Relaxed surfaces of LaNiGa2 (Cmmm)

Miller indices refer to the conventional cell with roughly a = 4.2 Å, b = 17.6 Å, c = 4.2 Å. A slab's termination, or an adsorbate's site, needn't be the most stable one. Unless it was free, the lattice is the bulk crystal's, which may come from another functional.

A (131) slab (16 Ga, 8 La and 8 Ni atoms), relaxed in r2SCAN:
32
Lattice="5.9949 0 0 1.5052 9.8727 0 0 0 25.1747" pbc="T T F"
Ni 4.493 0.274 8.379
La 1.526 1.553 8.394
Ga 2.809 4.478 8.452
La 5.901 5.587 8.672
Ga 1.565 8.437 8.687
Ga 4.42 8.467 8.711
Ga 4.523 2.625 8.8
Ni 3.004 6.668 9.372
Ni 2.981 8.938 10.642
Ga 6.108 3.27 10.781
La 4.501 0.223 11.047
Ga 1.404 7.101 11.165
Ga 4.565 7.122 11.197
Ga 1.523 1.281 11.577
La 3.055 4.259 11.567
Ni 5.996 5.323 12.043
Ni 5.985 7.597 13.131
Ga 2.958 1.767 13.597
La 2.932 8.661 13.608
Ga 1.421 5.798 13.978
Ga 4.582 5.819 14.01
La 5.975 2.824 14.128
Ga 5.873 9.65 14.394
Ni 3.005 3.982 14.532
Ni 2.982 6.252 15.803
Ga 5.953 0.422 16.374
Ga 1.566 4.453 16.463
Ga 4.421 4.483 16.488
La 6.08 7.333 16.503
Ga 3.178 8.442 16.723
La 2.955 1.494 16.78
Ni 5.983 2.773 16.796

A (001) slab (24 Ga, 12 La and 12 Ni atoms), relaxed in r2SCAN:
48
Lattice="4.236 0 0 0 17.579 0 0 0 28.3663" pbc="T T F"
Ga 2.118 8.789 7.776
La 0 6.415 7.964
La 0 11.164 7.964
Ga 0 3.611 9.813
Ga 2.118 5.025 9.841
Ni 2.118 7.477 9.842
Ni 2.118 10.102 9.842
Ga 2.118 12.554 9.841
Ga 0 13.968 9.813
Ga 2.118 0 9.853
Ga 0 8.789 9.94
Ni 0 1.206 10.268
Ni 0 16.373 10.268
Ga 2.118 8.789 11.901
La 2.118 2.474 11.981
La 0 6.25 12.041
La 0 11.329 12.041
La 2.118 15.105 11.981
Ga 0 0 12.323
Ni 2.118 7.526 14.006
Ni 2.118 10.053 14.006
Ga 0 8.789 14.09
Ga 0 3.679 14.15
Ga 2.118 5.11 14.216
Ga 2.118 12.469 14.216
Ga 0 13.9 14.15
Ga 2.118 0 14.276
Ni 0 1.264 14.361
Ni 0 16.315 14.361
Ga 2.118 8.789 16.043
La 2.118 2.54 16.325
La 2.118 15.039 16.325
La 0 6.316 16.385
La 0 11.263 16.385
Ga 0 0 16.465
Ni 2.118 7.583 18.098
Ni 2.118 9.996 18.098
Ga 2.118 0 18.426
Ni 0 1.313 18.524
Ga 0 3.764 18.525
Ga 0 8.789 18.514
Ga 0 13.815 18.525
Ni 0 16.266 18.524
Ga 2.118 5.179 18.553
Ga 2.118 12.4 18.553
La 2.118 2.374 20.402
La 2.118 15.205 20.402
Ga 0 0 20.59

A (171) slab (24 Ga, 12 La and 12 Ni atoms), relaxed in r2SCAN:
48
Lattice="5.9949 0 0 1.5138 13.6864 0 0 0 27.1475" pbc="T T F"
La 5.933 3.891 8.029
Ni 2.993 4.696 8.822
Ga 1.59 6.575 8.791
Ga 4.412 6.578 8.821
Ga 5.911 0.933 8.942
Ga 2.084 12.24 9.102
Ni 6.008 8.273 9.223
La 2.918 1.621 9.547
La 3.096 9.442 9.651
Ga 6.163 10.474 10.3
Ni 5.949 2.532 10.692
Ga 1.559 4.376 10.723
Ga 4.36 4.385 10.754
Ni 2.973 6.417 10.849
Ga 4.258 12.249 10.857
La 6.012 7.191 11.596
La 7.389 13.281 11.94
Ga 1.634 2.297 12.453
Ga 4.287 2.33 12.479
Ga 3.015 8.068 12.549
Ga 1.667 10.215 12.524
Ni 2.968 0.248 12.612
Ni 5.957 4.15 12.622
La 2.872 5.043 13.586
La 4.619 10.742 13.562
Ni 3.009 1.851 14.536
Ni 1.535 11.635 14.526
Ga 5.824 5.57 14.623
Ga 4.477 7.718 14.598
Ga 3.205 13.455 14.669
Ga 5.858 13.488 14.694
La 6.098 2.504 15.207
La 1.48 8.595 15.552
Ga 3.234 3.536 16.29
Ni 4.519 9.368 16.298
Ga 3.131 11.4 16.394
Ga 5.933 11.409 16.425
Ni 1.542 13.253 16.456
Ga 1.329 5.311 16.847
La 4.395 6.343 17.497
La 3.06 0.478 17.601
Ni 1.483 7.513 17.924
Ga 5.408 3.545 18.046
Ga 6.061 1.166 18.205
Ga 3.079 9.207 18.327
Ni 4.499 11.09 18.325
Ga 5.901 9.21 18.356
La 1.559 11.894 19.119

A (171) slab (36 Ga, 18 La and 18 Ni atoms), relaxed in r2SCAN:
72
Lattice="5.9949 0 0 1.5138 13.6864 0 0 0 32.9225" pbc="T T F"
La 5.963 3.91 8.046
Ga 1.617 6.583 8.796
Ga 4.421 6.583 8.819
Ga 5.931 0.95 8.924
Ni 3.006 4.694 8.854
Ga 2.07 12.248 9.064
Ni 6.021 8.278 9.189
La 2.929 1.628 9.606
La 3.111 9.455 9.615
Ga 6.17 10.474 10.273
Ni 5.964 2.528 10.703
Ga 1.575 4.385 10.762
Ga 4.397 4.397 10.768
Ni 3.001 6.423 10.863
Ga 4.238 12.224 10.863
La 6.039 7.234 11.577
La 7.364 13.278 11.888
Ga 1.573 2.29 12.535
Ga 4.325 2.317 12.519
Ga 3.06 8.098 12.539
Ga 1.674 10.232 12.499
Ni 2.949 0.247 12.581
Ni 5.969 4.167 12.634
La 2.973 5.015 13.634
La 4.595 10.774 13.627
Ni 2.978 1.847 14.504
Ga 5.975 5.712 14.504
Ni 1.508 11.656 14.51
Ga 3.12 13.502 14.628
Ga 4.483 7.76 14.657
Ga 5.855 13.517 14.656
La 5.979 2.589 15.385
La 1.5 8.594 15.422
Ga 2.967 3.362 16.395
Ni 1.496 13.23 16.444
Ga 1.514 5.53 16.528
Ni 4.499 9.349 16.479
Ga 2.997 11.289 16.461
Ga 5.995 11.289 16.461
La 2.981 0.298 17.5
La 4.497 6.303 17.538
Ga 5.993 1.132 18.266
Ga 2.875 9.077 18.294
Ga 6.135 9.062 18.267
Ga 4.501 3.18 18.418
Ni 1.503 7.046 18.419
Ni 4.487 10.923 18.412
La 1.508 3.877 19.289
La 1.4 11.805 19.295
Ni 4.507 4.726 20.289
Ni 1.533 8.645 20.341
Ga 1.421 0.795 20.383
Ga 2.908 6.603 20.388
Ga 6.151 6.575 20.403
Ga 4.321 12.347 20.424
La 4.626 9.3 21.034
La 4.437 1.658 21.346
Ni 1.48 2.469 22.059
Ga 1.757 10.355 22.06
Ga 2.906 4.507 22.161
Ga 6.079 4.496 22.154
Ni 4.512 6.365 22.219
Ga 5.82 12.105 22.649
La 1.552 7.264 23.317
La 2.884 13.124 23.308
Ni 4.455 0.614 23.734
Ga 3.924 10.33 23.858
Ga 4.545 7.942 23.998
Ga 2.864 2.309 24.126
Ga 6.055 2.309 24.104
Ni 1.475 4.198 24.068
La 4.513 4.982 24.877

A (111) slab (32 Ga, 16 La and 16 Ni atoms), relaxed in r2SCAN:
64
Lattice="5.9949 0 0 -2.9931 17.8327 0 0 0 27.4592" pbc="T T F"
Ga 2.918 17.241 8.107
Ga 0.027 17.278 8.094
Ga -1.651 13.412 8.792
La 1.421 14.531 8.831
Ga -0.216 4.634 8.852
La 2.857 5.761 8.939
Ni -1.506 15.762 9.101
Ni 0.045 6.922 9.466
Ni 1.469 0.537 9.556
La 4.492 1.793 9.676
La 3.01 10.638 9.677
Ga 1.478 2.921 9.782
Ga 0.009 11.731 9.769
Ni -0.001 9.348 9.885
Ga 4.322 7.933 10.76
Ga 1.657 7.957 10.832
Ga 0.018 16.815 10.769
Ga 2.961 16.807 10.767
Ga 1.559 12.931 11.535
Ga 3.043 4.071 11.572
La -1.471 14.088 11.829
La 0.017 5.293 11.896
Ni 1.498 15.301 12.01
Ni 3.016 6.415 12.154
Ni 4.488 0.008 12.446
La 1.494 1.24 12.603
Ni 3.004 8.888 12.611
La -0.012 10.096 12.65
Ga 4.492 2.385 12.858
Ga 2.996 11.282 12.859
Ga -0.033 16.336 13.606
Ga 3.01 16.335 13.603
Ga 1.512 7.39 13.853
Ga 4.465 7.391 13.856
Ga -0.019 3.508 14.602
Ga -1.517 12.444 14.6
La 1.492 13.63 14.809
Ni -1.524 14.838 14.848
La 2.979 4.654 14.856
Ni -0.016 5.885 15.013
Ni -1.537 17.311 15.306
Ni -0.019 8.425 15.449
La 4.455 0.601 15.563
La 2.95 9.638 15.63
Ga 1.43 1.822 15.887
Ga -0.08 10.795 15.924
Ga -0.178 15.769 16.628
Ga 1.461 6.911 16.69
Ga 4.514 6.919 16.692
Ga 3.152 15.793 16.699
Ni 1.48 14.378 17.574
Ga 2.994 2.972 17.678
Ga 1.47 11.995 17.69
La -0.02 4.101 17.783
La -1.531 13.088 17.782
Ni 3.004 5.356 17.903
Ni 1.435 16.804 17.993
Ni 2.985 7.964 18.359
La 1.616 0.133 18.52
Ga 4.688 1.259 18.607
La 0.058 9.195 18.629
Ga 3.131 10.314 18.667
Ga 1.452 6.448 19.366
Ga 4.557 6.485 19.352

A (010) slab (16 Ga, 8 La and 8 Ni atoms), relaxed in r2SCAN:
32
Lattice="5.9949 0 0 0.0086 5.9949 0 0 0 31.7883" pbc="T T F"
Ga 1.174 1.825 7.994
Ga 4.826 4.172 7.994
La 4.321 1.326 8.928
La 1.678 4.672 8.928
Ni 1.532 1.466 10.285
Ni 4.468 4.53 10.285
Ga 5.997 2.999 11.356
Ga 2.997 0 11.542
Ga 5.993 -0.001 11.453
Ga 3.001 2.998 11.453
Ni 1.491 1.507 12.76
Ni 4.508 4.49 12.768
La 4.522 1.524 13.933
La 1.479 4.472 13.933
Ga 1.511 1.488 15.172
Ga 4.49 4.508 15.173
Ga 2.985 0.012 16.588
Ga 0.015 2.986 16.587
La 3.026 3.023 17.828
La 5.977 5.97 17.828
Ni 5.991 3.004 18.992
Ni 3.013 5.987 19
Ga 1.499 1.5 20.219
Ga 4.498 1.5 20.308
Ga 1.503 4.496 20.308
Ga 4.502 4.495 20.405
Ni 2.963 0.033 21.476
Ni 0.036 2.965 21.476
La 0.174 0.174 22.832
La 2.827 2.823 22.832
Ga 5.673 3.323 23.766
Ga 3.33 5.669 23.767

A (151) slab (20 Ga, 10 La and 10 Ni atoms), relaxed in r2SCAN with the first 14 atoms held:
40
Lattice="5.9949 0 0 -1.4879 11.5503 0 0 0 26.4814" pbc="T T F"
Ga -0.004 11.432 11.348
Ga 2.993 11.432 11.348
Ni 1.492 9.508 11.676
La 2.985 2.745 11.818
Ga 4.485 5.716 12.382
Ga -0.013 3.654 12.594
La 1.488 6.625 13.158
Ni 1.492 11.412 13.3
Ga -0.009 9.488 13.629
Ga 2.989 9.488 13.629
Ni 4.485 7.563 13.957
La -0.017 0.8 14.099
Ga 1.484 3.771 14.663
Ga 2.98 1.71 14.875
Ga 4.548 9.606 8.026
Ga -0.687 7.246 8.252
La 1.502 10.309 8.693
Ga 1.521 1.618 9.175
Ga 4.469 1.668 9.168
Ni 2.977 3.477 9.24
Ni 4.466 11.41 9.388
La 0.061 4.578 9.483
Ga 3.137 5.733 10.012
Ga 1.26 7.538 10.185
La 4.387 8.558 11.035
Ni -0.019 1.797 11.116
La 4.49 4.743 15.452
Ni 4.481 9.54 15.606
Ga 0.049 7.655 15.842
Ga 2.95 7.643 15.856
Ni 1.495 5.652 16.076
La 1.528 10.475 16.438
Ga 4.501 1.861 16.994
Ga -1.363 11.48 17.148
La 1.487 2.796 17.708
Ni 1.486 7.634 17.763
Ni 4.488 4.053 17.995
Ga 0.081 5.776 18.114
Ga 2.915 5.798 18.123
La 4.546 8.611 18.436

A (001) slab (12 Ga, 6 La and 6 Ni atoms), relaxed in r2SCAN with the first 8 atoms held:
24
Lattice="4.236 0 0 2.118 8.7895 0 0 0 26.2452" pbc="T T F"
Ga 0 0 12.062
La 2.118 2.484 12.062
La 4.236 6.306 12.062
Ga 2.118 0 14.183
Ni 4.236 1.251 14.183
Ga 4.236 3.679 14.183
Ga 2.118 5.11 14.183
Ni 2.118 7.538 14.183
Ga 0 0 7.887
La 2.118 2.331 7.941
La 4.236 6.459 7.941
Ga 4.236 3.696 9.801
Ga 2.118 5.093 9.801
Ga 2.118 0 9.974
Ni 4.236 1.292 9.969
Ni 2.118 7.497 9.969
Ga 0 0 16.214
La 2.118 2.494 16.41
La 4.236 6.296 16.41
Ni 4.236 1.243 18.215
Ni 2.118 7.547 18.215
Ga 4.236 3.66 18.429
Ga 2.118 5.13 18.429
Ga 2.118 0 18.515

A (111) slab (16 Ga, 8 La and 8 Ni atoms), relaxed in r2SCAN with the first 13 atoms held:
32
Lattice="5.9949 0 0 -1.4966 8.9164 0 0 0 26.6003" pbc="T T F"
La -0.009 5.208 10.976
Ni 2.989 6.423 11.183
Ni 2.989 8.89 11.604
La 1.488 1.189 11.811
Ga 4.485 2.367 12.012
Ga 1.488 7.405 12.871
Ga 4.485 7.405 12.871
Ga -0.013 3.526 13.73
La 2.985 4.705 13.931
Ni -0.013 5.92 14.138
Ni -0.013 8.386 14.558
La 4.481 0.685 14.766
Ga 1.484 1.864 14.967
Ga -0.181 4.543 7.932
La 2.881 5.69 8.074
Ni 0.022 6.864 8.525
La 4.485 1.742 8.827
Ga 1.489 2.853 8.893
Ni 1.477 0.459 8.963
Ga 4.358 7.921 9.847
Ga 1.595 7.938 9.893
Ga 3.029 4.028 10.694
Ga 1.464 6.909 15.817
Ga 4.524 6.916 15.826
Ga 3.009 3.035 16.737
La -0.016 4.137 16.899
Ni 3 5.384 17.031
Ni 2.99 7.954 17.488
La 1.568 0.259 17.737
Ga 4.651 1.356 17.788
Ga 1.449 6.454 18.508
Ga 4.566 6.489 18.49

A (100) slab (20 Ga, 10 La and 10 Ni atoms), relaxed in r2SCAN:
40
Lattice="4.2421 0 0 0 17.579 0 0 0 24.112" pbc="T T F"
La 0 2.457 7.847
Ga 2.121 5.144 7.76
Ga 0 8.789 7.753
Ga 2.121 12.435 7.76
La 0 15.122 7.847
Ga 2.121 0 7.903
Ni 2.121 7.525 8.031
Ni 2.121 10.054 8.031
Ga 0 0 9.864
Ga 2.121 3.671 9.885
La 0 6.291 9.94
La 0 11.288 9.94
Ga 2.121 13.908 9.885
Ni 2.121 1.281 9.981
Ga 2.121 8.789 10.007
Ni 2.121 16.298 9.981
Ga 2.121 0 12.056
La 0 2.525 12.056
Ga 2.121 5.092 12.056
Ni 2.121 7.524 12.056
Ga 0 8.789 12.056
Ni 2.121 10.055 12.056
Ga 2.121 12.487 12.056
La 0 15.054 12.056
Ni 2.121 1.281 14.131
Ga 2.121 8.789 14.105
Ni 2.121 16.298 14.131
Ga 0 0 14.248
Ga 2.121 3.671 14.227
La 0 6.291 14.172
La 0 11.288 14.172
Ga 2.121 13.908 14.227
Ni 2.121 7.525 16.081
Ni 2.121 10.054 16.081
Ga 2.121 0 16.209
La 0 2.457 16.265
La 0 15.122 16.265
Ga 2.121 5.144 16.352
Ga 0 8.789 16.359
Ga 2.121 12.435 16.352

A (041) slab (32 Ga, 16 La and 16 Ni atoms), relaxed in r2SCAN:
64
Lattice="4.236 0 0 0 24.4325 0 0 0 27.8486" pbc="T T F"
Ga 0 24.101 8.064
Ni 0 21.84 8.81
Ni 2.118 9.707 8.852
Ga 0 4.102 9.048
Ga 2.118 16.191 9.024
La 0 7.568 9.133
La 2.118 19.67 9.094
Ga 0 10.753 9.341
Ga 2.118 22.896 9.298
La 2.118 1.834 9.355
La 0 13.976 9.395
Ga 2.118 5.235 9.816
Ga 0 17.337 9.798
Ni 2.118 11.61 10.257
Ni 0 23.797 10.444
Ga 2.118 9.249 11.083
Ga 0 21.427 11.057
Ni 0 19.086 11.489
Ni 2.118 6.9 11.585
Ga 2.118 13.504 11.723
Ga 0 1.32 11.78
La 0 4.566 12.205
La 2.118 16.762 12.182
Ga 0 7.834 12.425
Ga 2.118 20.007 12.394
La 2.118 23.348 12.595
La 0 11.13 12.656
Ga 0 14.394 12.838
Ga 2.118 2.211 12.866
Ni 2.118 8.675 13.399
Ni 0 20.877 13.36
Ga 0 18.543 13.876
Ga 2.118 6.321 13.972
Ni 0 16.19 14.449
Ni 2.118 3.987 14.488
Ga 2.118 10.47 15.01
Ga 0 22.653 14.983
La 2.118 13.734 15.193
La 0 1.516 15.254
Ga 2.118 17.03 15.424
Ga 0 4.857 15.454
La 2.118 20.298 15.643
La 0 8.103 15.667
Ga 0 11.36 16.125
Ga 2.118 23.544 16.068
Ni 0 17.964 16.264
Ni 2.118 5.778 16.36
Ga 2.118 3.437 16.791
Ga 0 15.615 16.766
Ni 2.118 1.067 17.405
Ni 0 13.254 17.591
Ga 0 19.629 18.033
Ga 2.118 7.528 18.051
La 2.118 10.888 18.454
Ga 2.118 14.112 18.508
La 0 23.03 18.494
Ga 0 1.968 18.551
La 2.118 17.296 18.716
La 0 5.195 18.755
Ga 0 8.673 18.825
Ga 2.118 20.762 18.801
Ni 2.118 3.025 19.038
Ni 0 15.157 18.997
Ga 2.118 0.763 19.785

A (331) slab (32 Ga, 16 La and 16 Ni atoms), relaxed in r2SCAN:
64
Lattice="9.0411 0 0 0.9923 13.376 0 0 0 25.5305" pbc="T T F"
La 2.852 8.541 8.135
Ni 1.322 2.315 8.207
Ga 9.239 4.403 8.212
Ga 3.582 1.669 8.264
Ga 5.752 7.242 8.36
Ga 9.505 10.709 8.376
La 7.16 12.754 8.472
Ni 7.84 6.222 8.787
Ga 5.515 9.967 9.127
La 6.058 3.868 9.33
Ni 1.252 6.257 9.344
Ga 8.922 8.231 9.328
Ga 8.532 1.527 9.4
La 2.83 12.51 9.386
Ga 3.633 6.132 9.772
Ni 7.75 10.204 10.008
Ga 4.554 1.085 10.524
Ni 1.246 9.913 10.543
La 2.056 3.282 10.602
Ga 8.551 5.307 10.831
Ga 9.082 12.035 10.923
Ni 6.88 0.804 11.02
Ga 3.577 9.684 10.971
La 6.255 7.607 11.335
Ni 0.233 0.677 11.643
Ga 8.049 2.859 11.735
Ga 4.483 5.053 11.929
Ga 2.624 0.418 12.113
La 1.765 7.24 12.135
La 5.996 11.636 12.115
Ga 8.581 9.64 12.262
Ni 6.832 4.855 12.49
Ni 9.265 4.718 13.04
Ga 8.509 13.308 13.269
La 5.291 2.333 13.396
Ga 4.432 9.154 13.418
La 2.053 11.312 13.416
Ga 2.574 4.519 13.602
Ga 8.049 6.713 13.796
Ni 6.823 8.896 13.887
La 0.802 1.966 14.195
Ni 9.218 8.768 14.511
Ga 8.008 10.913 14.608
Ga 4.471 13.265 14.559
Ga 7.546 4.266 14.699
La 5 6.291 14.929
Ga 2.503 8.487 15.006
Ni 6.803 13.035 14.987
Ni 9.34 12.744 15.523
Ga 3.423 3.441 15.758
Ga 7.566 8.045 16.13
La 5.219 10.438 16.144
Ga 7.176 1.341 16.202
Ni 5.804 3.316 16.186
La 0.998 5.704 16.2
Ga 2.534 12.981 16.404
Ni 8.258 3.351 16.744
La 0.888 10.195 17.059
Ga 1.305 2.331 17.17
Ga 7.585 12.239 17.155
Ga 6.859 5.17 17.319
Ni 5.734 7.258 17.324
Ga 3.474 7.904 17.266
La 4.205 1.032 17.396

A (221) slab (48 Ga, 24 La and 24 Ni atoms), relaxed in r2SCAN:
96
Lattice="9.4829 0 0 -1.8922 17.9829 0 0 0 26.7543" pbc="T T F"
Ga 0.173 0.082 8.116
Ga 2.232 3.768 8.216
Ga 1.225 12.733 8.19
La 3.844 6.616 8.51
La 2.835 15.603 8.492
Ni 1.927 1.521 8.757
Ga 6.904 0.263 8.905
Ga 5.793 9.255 8.942
Ni 1.068 10.518 8.962
La 8.595 2.929 9.114
La 7.621 11.812 9.155
Ni 0.144 17.028 9.202
Ga 0.99 5.683 9.431
Ga 0.024 14.629 9.436
Ga 3.937 0.505 9.548
Ni 1.205 8.099 9.452
Ga 5.654 4.167 9.604
Ga 3.118 9.501 9.63
Ga 4.771 13.161 9.685
La 7.609 6.955 10.087
La 6.664 15.879 10.177
Ni 5.766 1.868 10.318
Ni 4.847 10.912 10.447
Ga 0.869 0.635 10.713
Ga -0.184 9.598 10.707
Ni 3.834 17.284 10.781
Ni 4.788 8.28 10.934
La 2.894 3.239 11.101
La 1.927 12.164 11.069
Ga 4.791 5.957 11.395
Ga 3.795 14.931 11.354
Ga 7.636 0.799 11.482
Ga 6.683 9.771 11.544
Ga 0.007 4.622 11.612
Ga -0.955 13.576 11.634
La 1.898 7.385 12.036
La 0.955 16.353 12.004
Ni -0.018 2.269 12.266
Ni -0.981 11.248 12.307
Ga 4.836 0.957 12.356
Ga 3.924 9.962 12.451
La 6.634 3.643 12.791
Ni 8.51 8.783 12.833
Ni 7.589 17.78 12.8
La 5.692 12.646 12.904
Ga 8.475 6.395 13.134
Ga 7.591 15.387 13.194
Ga 1.937 1.191 13.33
Ga 0.923 10.197 13.424
Ga 3.868 4.993 13.62
Ga 2.86 13.983 13.561
Ni 3.833 2.605 13.921
La 4.759 16.725 13.851
La 5.709 7.745 13.963
Ni 2.862 11.59 13.954
Ga 8.419 1.426 14.303
Ni 3.841 0.14 14.447
Ga 7.507 10.431 14.398
Ni 2.878 9.118 14.488
La 0.962 4.003 14.719
La 0.013 13.018 14.751
Ga 2.853 6.765 15.143
Ga 1.922 15.794 15.121
Ga 5.66 1.617 15.21
Ga 4.707 10.589 15.272
Ga 7.552 5.431 15.359
Ga 6.656 14.439 15.401
La -0.034 8.148 15.653
La -0.959 17.206 15.686
Ni 7.555 3.108 15.82
Ga 3.045 1.79 16.047
Ga 1.991 10.752 16.041
Ni 6.617 12.086 15.973
Ni 7.496 0.475 16.307
Ni 6.577 9.519 16.437
La 3.787 13.492 16.577
La 4.734 4.432 16.667
Ga 9.225 1.886 17.125
Ga 5.68 16.21 17.07
Ga 6.689 7.22 17.15
Ga -1.077 10.882 17.206
Ni 1.655 3.288 17.302
Ga 1.87 5.704 17.323
Ga 0.944 14.741 17.319
La 3.748 8.459 17.64
Ni 0.824 12.343 17.552
La 2.83 17.558 17.6
Ni 1.792 0.87 17.792
Ga 6.55 2.132 17.812
Ga 5.439 11.125 17.849
Ni 0.934 9.866 17.997
La 8.499 4.771 18.244
La 7.615 13.767 18.262
Ga 0.628 7.619 18.539
Ga 2.688 11.305 18.639
Ga -0.257 16.637 18.565

A (133) slab (32 Ga, 16 La and 16 Ni atoms), relaxed in r2SCAN:
64
Lattice="10.8457 0 0 -3.4006 11.1382 0 0 0 25.5413" pbc="T T F"
Ga 6.153 9.864 8.124
La 5.605 5.275 8.248
Ga 2.063 10.732 8.244
La -0.629 4.641 8.411
Ga 2.448 4.756 8.353
Ni -2.652 11.005 8.364
Ga -0.482 10.001 8.609
Ni 3.944 9.44 8.784
La 3.298 1.876 9.205
Ni 5.829 7.832 9.295
Ga -0.511 7.597 9.409
Ga 0.132 1.77 9.504
Ga 3.496 7.205 9.483
La 7.755 1.21 9.622
Ga 7.981 6.747 9.55
Ni 1.373 6.231 9.989
Ga 7.87 4.311 10.421
Ni 3.57 4.936 10.483
La -2.76 9.808 10.716
Ga 1.298 3.953 10.782
Ga 5.49 3.544 10.865
Ga 4.84 9.417 10.948
La 1.584 9.299 11.001
Ni 9.822 3.097 11.123
Ga 5.401 1.219 11.798
Ni 1.037 1.776 11.801
La 5.798 6.577 12.047
Ga 2.978 0.407 12.059
Ga 2.547 6.41 12.138
Ga 9.616 0.901 12.213
La -0.803 6.14 12.258
Ni 3.961 11.091 12.453
Ni 5.966 9.683 13.088
La 3.284 3.497 13.283
Ga 3.712 8.736 13.328
Ga -0.065 3.227 13.403
La 7.53 3.06 13.495
Ga -0.496 9.229 13.482
Ni 1.444 7.86 13.74
Ga 7.926 8.418 13.743
Ni 3.505 6.54 14.418
La 0.897 0.338 14.54
Ga 8.487 0.22 14.593
Ga 7.837 6.092 14.677
Ga 1.183 5.684 14.759
La 1.841 10.967 14.825
Ni -1.089 4.701 15.059
Ga 5.457 5.326 15.12
Ni 1.109 3.406 15.552
La 5.572 8.427 15.919
Ga 5.346 2.889 15.991
Ga 2.35 7.867 16.037
Ga 2.993 2.039 16.133
Ga 9.831 2.432 16.058
Ni 7.498 1.804 16.247
La -0.817 7.76 16.336
Ni 9.383 0.197 16.757
Ga -0.437 10.774 16.932
La 3.11 4.996 17.13
Ga 0.034 4.881 17.189
Ni 1.733 9.77 17.178
La 7.723 4.362 17.294
Ga -2.982 10.043 17.297
Ga 3.774 10.911 17.418

A (133) slab (48 Ga, 24 La and 24 Ni atoms), relaxed in r2SCAN:
96
Lattice="10.8457 0 0 -3.4006 11.1382 0 0 0 30.7712" pbc="T T F"
La 5.625 5.196 8.236
Ga 6.141 9.921 8.201
Ga 2.451 4.751 8.304
Ga 2.064 10.827 8.311
La -0.619 4.648 8.432
Ni -2.614 11.028 8.353
Ga -0.431 10.017 8.565
Ni 3.922 9.446 8.859
La 3.281 1.896 9.224
Ga 3.47 7.154 9.312
Ni 5.79 7.848 9.308
Ga -0.505 7.615 9.442
Ga 0.1 1.767 9.516
Ga 7.952 6.744 9.537
La 7.751 1.309 9.589
Ni 1.37 6.221 9.942
Ga 7.863 4.34 10.447
Ni 3.573 4.933 10.446
La -2.669 9.782 10.679
Ga 1.298 3.965 10.842
Ga 5.483 3.549 10.899
Ga 4.969 9.583 10.941
La 1.691 9.234 10.998
Ni 9.81 3.099 11.174
Ga 5.401 1.175 11.75
Ni 1.029 1.74 11.791
La 5.709 6.629 11.983
Ga 2.974 0.397 12.122
Ga 9.63 0.851 12.179
Ga 2.444 6.285 12.152
La -0.815 6.074 12.257
Ni 3.959 11.103 12.517
Ni 5.978 9.715 13.114
Ga -0.526 9.182 13.238
La 3.273 3.41 13.317
Ga -0.027 3.183 13.437
La 7.558 2.978 13.489
Ga 3.737 8.815 13.5
Ga 7.916 8.373 13.609
Ni 1.465 7.872 13.771
Ni 3.498 6.528 14.354
Ga 7.844 6.025 14.58
La 0.774 0.261 14.661
Ga 1.258 5.621 14.749
Ga 8.347 0.052 14.773
La 1.698 10.965 14.768
Ga 5.453 5.215 14.872
Ni -1.008 4.716 15.107
Ni 1.008 3.362 15.664
Ga 5.393 2.863 15.9
Ga 9.588 2.457 16.022
Ga 2.499 8.026 15.999
La 5.747 8.252 16.003
La -0.774 7.817 16.11
Ga 3.001 2.054 16.191
Ni 7.348 1.55 16.417
Ni 9.381 0.206 17
Ga -0.471 10.843 17.163
Ga 0.027 4.895 17.335
La 3.288 5.1 17.282
Ga 3.708 10.402 17.271
La 7.572 4.669 17.454
Ga -2.875 10.034 17.533
Ni 1.467 9.502 17.657
Ni 3.486 8.113 18.254
La 0.815 2.004 18.514
Ga 8.401 1.793 18.62
Ga 1.215 7.227 18.593
Ga 7.871 7.681 18.649
La 5.136 1.449 18.788
Ni -1.029 6.339 18.98
Ga 5.445 6.903 19.021
Ni 1.036 4.979 19.597
Ga 2.476 9.633 19.831
La 5.754 9.982 19.773
Ga 9.548 4.113 19.929
Ga 5.363 4.53 19.872
La -0.732 9.435 20.092
Ni 7.273 3.145 20.325
Ga 2.982 3.739 20.324
Ni 9.475 1.857 20.829
Ga 2.894 1.334 21.234
La 3.095 6.769 21.182
Ga 0.505 0.463 21.329
Ga -0.1 6.311 21.255
Ni 5.056 0.23 21.463
Ga 7.376 0.924 21.459
La 7.564 6.183 21.547
Ni 3.523 9.77 21.913
Ga 7.876 9.199 22.206
La 0.619 3.43 22.339
Ni -0.787 8.189 22.419
La 5.221 2.882 22.535
Ga 8.395 3.328 22.467
Ga 5.381 8.39 22.46
Ga 1.304 9.295 22.57
